Relaxed crystal structures

Zr3TaN4 (P4/mmm), relaxed in r2SCAN:
{"group": "P4/mmm", "cell": {"a": 3.208, "c": 9.068}, "sites": [["Ta", "1a", 0, 0, 0], ["Zr", "2h", 0.5, 0.5, 0.2449], ["Zr", "1b", 0, 0, 0.5], ["N", "1c", 0.5, 0.5, 0], ["N", "2g", 0, 0, 0.2465], ["N", "1d", 0.5, 0.5, 0.5]]}

YZr5N8 (I-4), relaxed in r2SCAN:
{"group": "I-4", "cell": {"a": 6.834, "c": 6.835}, "sites": [["Y", "2a", 0, 0, 0], ["Zr", "2d", 0, 0.5, 0.75], ["Zr", "8g", 0.3784, 0.7519, 0.8754], ["N", "8g", 0.0645, 0.8129, 0.6857], ["N", "8g", 0.3267, 0.0697, 0.9381]]}

InZr3N5 (Cmcm), relaxed in r2SCAN:
{"group": "Cmcm", "cell": {"a": 3.176, "b": 10.495, "c": 13.703}, "sites": [["Zr", "4a", 0, 0, 0], ["Zr", "8f", 0, 0.2643, 0.1159], ["In", "4c", 0, 0.5139, 0.25], ["N", "4c", 0, 0.16, 0.25], ["N", "8f", 0, 0.3637, 0.543], ["N", "8f", 0, 0.1027, 0.6422]]}

TlZr3N5 (Cmcm), relaxed in r2SCAN:
{"group": "Cmcm", "cell": {"a": 3.214, "b": 10.551, "c": 13.899}, "sites": [["Zr", "4a", 0, 0, 0], ["Zr", "8f", 0, 0.2653, 0.1133], ["Tl", "4c", 0, 0.515, 0.25], ["N", "4c", 0, 0.1674, 0.25], ["N", "8f", 0, 0.364, 0.5424], ["N", "8f", 0, 0.1057, 0.6374]]}

Zr7Ta2N9 (Fm-3m), relaxed in r2SCAN:
{"group": "Fm-3m", "cell": {"a": 13.619}, "sites": [["Ta", "24e", 0.1646, 0, 0], ["Zr", "32f", 0.1655, 0.1655, 0.1655], ["Zr", "48i", 0.5, 0.1673, 0.1673], ["Zr", "4b", 0.5, 0.5, 0.5], ["N", "4a", 0, 0, 0], ["N", "48h", 0, 0.163, 0.163], ["N", "24e", 0.3284, 0, 0], ["N", "32f", 0.333, 0.333, 0.333]]}

Zr7Nb2N9 (Fm-3m), relaxed in r2SCAN:
{"group": "Fm-3m", "cell": {"a": 13.642}, "sites": [["Nb", "24e", 0.1635, 0, 0], ["Zr", "32f", 0.1636, 0.1636, 0.1636], ["Zr", "48i", 0.5, 0.166, 0.166], ["Zr", "4b", 0.5, 0.5, 0.5], ["N", "4a", 0, 0, 0], ["N", "48h", 0, 0.1662, 0.1662], ["N", "24e", 0.3311, 0, 0], ["N", "32f", 0.3324, 0.3324, 0.3324]]}

Zr13Nb3N16 (Pm-3m), relaxed in r2SCAN:
{"group": "Pm-3m", "cell": {"a": 9.109}, "sites": [["Nb", "6e", 0.2453, 0, 0], ["Zr", "8g", 0.2453, 0.2453, 0.2453], ["Zr", "12h", 0.2478, 0.5, 0], ["Zr", "6f", 0.2499, 0.5, 0.5], ["N", "1a", 0, 0, 0], ["N", "3d", 0.5, 0, 0], ["N", "3c", 0, 0.5, 0.5], ["N", "1b", 0.5, 0.5, 0.5], ["N", "12i", 0, 0.2493, 0.2493], ["N", "12j", 0.5, 0.2491, 0.2491]]}

Zr13Ta3N16 (Pm-3m), relaxed in r2SCAN:
{"group": "Pm-3m", "cell": {"a": 9.096}, "sites": [["Ta", "6e", 0.247, 0, 0], ["Zr", "8g", 0.2474, 0.2474, 0.2474], ["Zr", "12h", 0.2482, 0.5, 0], ["Zr", "6f", 0.2502, 0.5, 0.5], ["N", "1a", 0, 0, 0], ["N", "3d", 0.5, 0, 0], ["N", "3c", 0, 0.5, 0.5], ["N", "1b", 0.5, 0.5, 0.5], ["N", "12i", 0, 0.246, 0.246], ["N", "12j", 0.5, 0.2496, 0.2496]]}

Zr16Nb3N19 (R-3), relaxed in r2SCAN:
{"group": "R-3", "cell": {"a": 14.051, "c": 15.804}, "sites": [["Nb", "18f", 0.1397, 0.0172, 0.0832], ["Zr", "18f", -0.2735, -0.0337, 0.0813], ["Zr", "18f", 0.2972, -0.0865, 0.0838], ["Zr", "18f", 0.4025, 0.1751, 0.0845], ["Zr", "18f", -0.437, 0.0712, 0.0848], ["Zr", "18f", -0.5437, -0.1937, 0.0832], ["Zr", "6c", 0, 0, 0.2438], ["N", "3a", 0, 0, 0], ["N", "3b", 0, 0, 0.5], ["N", "18f", 0.1565, -0.1057, -0.0002], ["N", "18f", 0.4203, 0.0523, -0.0006], ["N", "18f", 0.316, -0.2108, -0.0011], ["N", "18f", 0.1228, 0.1396, 0.1662], ["N", "18f", 0.2823, 0.0361, 0.1676], ["N", "18f", 0.1737, -0.2284, 0.1665]]}

Zr13Nb3N16 (Pm-3m), relaxed in PBEsol:
{"group": "Pm-3m", "cell": {"a": 9.04}, "sites": [["Nb", "6e", 0.2457, 0, 0], ["Zr", "8g", 0.2463, 0.2463, 0.2463], ["Zr", "12h", 0.2481, 0.5, 0], ["Zr", "6f", 0.2499, 0.5, 0.5], ["N", "1a", 0, 0, 0], ["N", "3d", 0.5, 0, 0], ["N", "3c", 0, 0.5, 0.5], ["N", "1b", 0.5, 0.5, 0.5], ["N", "12i", 0, 0.2485, 0.2485], ["N", "12j", 0.5, 0.2493, 0.2493]]}

Zr13Nb3N16 (P-6m2), relaxed in r2SCAN:
{"group": "P-6m2", "cell": {"a": 6.345, "c": 10.824}, "sites": [["Nb", "3j", 0.8328, 0.1672, 0], ["Zr", "1c", "1/3", "2/3", 0], ["Zr", "2g", 0, 0, 0.2499], ["Zr", "6n", 0.5002, 0.4998, 0.2506], ["Zr", "3k", 0.1665, 0.8335, 0.5], ["Zr", "1f", "2/3", "1/3", 0.5], ["N", "6n", 0.1648, 0.8352, 0.1252], ["N", "2i", "2/3", "1/3", 0.1232], ["N", "6n", 0.8331, 0.1669, 0.3685], ["N", "2h", "1/3", "2/3", 0.3684]]}

Zr13Nb3N16 (P-6m2), relaxed in r2SCAN:
{"group": "P-6m2", "cell": {"a": 6.396, "c": 21.694}, "sites": [["Nb", "6n", 0.1666, 0.8334, 0.0652], ["Zr", "2i", "2/3", "1/3", 0.0647], ["Zr", "6n", 0.8341, 0.1659, 0.1797], ["Zr", "2h", "1/3", "2/3", 0.1779], ["Zr", "6n", 0.8335, 0.1665, 0.3141], ["Zr", "2h", "1/3", "2/3", 0.3137], ["Zr", "6n", 0.1667, 0.8333, 0.4327], ["Zr", "2i", "2/3", "1/3", 0.4327], ["N", "3j", 0.8366, 0.1634, 0], ["N", "1c", "1/3", "2/3", 0], ["N", "2g", 0, 0, 0.1212], ["N", "6n", 0.5003, 0.4997, 0.1216], ["N", "6n", 0.1662, 0.8338, 0.2462], ["N", "2i", "2/3", "1/3", 0.246], ["N", "2g", 0, 0, 0.3735], ["N", "6n", 0.4999, 0.5001, 0.3733], ["N", "3k", 0.8333, 0.1667, 0.5], ["N", "1d", "1/3", "2/3", 0.5]]}

Zr13Nb3N16 (P-6m2), relaxed in r2SCAN:
{"group": "P-6m2", "cell": {"a": 3.16, "c": 43.649}, "sites": [["Nb", "1a", 0, 0, 0], ["Nb", "2i", "2/3", "1/3", 0.0624], ["Zr", "2g", 0, 0, 0.1254], ["Zr", "2i", "2/3", "1/3", 0.1872], ["Zr", "2h", "1/3", "2/3", 0.2502], ["Zr", "2i", "2/3", "1/3", 0.3124], ["Zr", "2g", 0, 0, 0.3751], ["Zr", "2i", "2/3", "1/3", 0.4375], ["Zr", "1d", "1/3", "2/3", 0.5], ["N", "2h", "1/3", "2/3", 0.031], ["N", "2h", "1/3", "2/3", 0.0923], ["N", "2h", "1/3", "2/3", 0.1576], ["N", "2g", 0, 0, 0.2175], ["N", "2g", 0, 0, 0.2828], ["N", "2h", "1/3", "2/3", 0.3423], ["N", "2h", "1/3", "2/3", 0.4078], ["N", "2g", 0, 0, 0.4672]]}
